Relaxed crystal structures

Ca5Fe3O12 (P-1), relaxed in r2SCAN+U:
{"group": "P-1", "cell": {"a": 5.399, "b": 5.503, "c": 7.702, "alpha": 90.6, "beta": 89.72, "gamma": 90}, "sites": [["Ca", "2i", 0.9921, 0.0476, 0.2579], ["Ca", "2i", 0.505, 0.5503, 0.2577], ["Ca", "1c", 0, 0.5, 0], ["Fe", "1d", 0.5, 0, 0], ["Fe", "1g", 0, 0.5, 0.5], ["Fe", "1f", 0.5, 0, 0.5], ["O", "2i", 0.0799, 0.4761, 0.2772], ["O", "2i", 0.4191, 0.9758, 0.2572], ["O", "2i", 0.652, 0.2889, 0.0369], ["O", "2i", 0.2112, 0.1565, 0.9639], ["O", "2i", 0.7121, 0.2824, 0.4571], ["O", "2i", 0.2159, 0.2129, 0.5455]]}

CaFe3O6 (R-3), relaxed in r2SCAN+U:
{"group": "R-3", "cell": {"a": 5.217, "c": 27.324}, "sites": [["Ca", "6c", 0, 0, 0.3672], ["Fe", "3a", 0, 0, 0], ["Fe", "6c", 0, 0, 0.2529], ["Fe", "3b", 0, 0, 0.5], ["Fe", "6c", 0, 0, 0.1489], ["O", "18f", 0.8975, 0.6644, 0.0381], ["O", "18f", 0.3722, 0.0197, 0.1284]]}
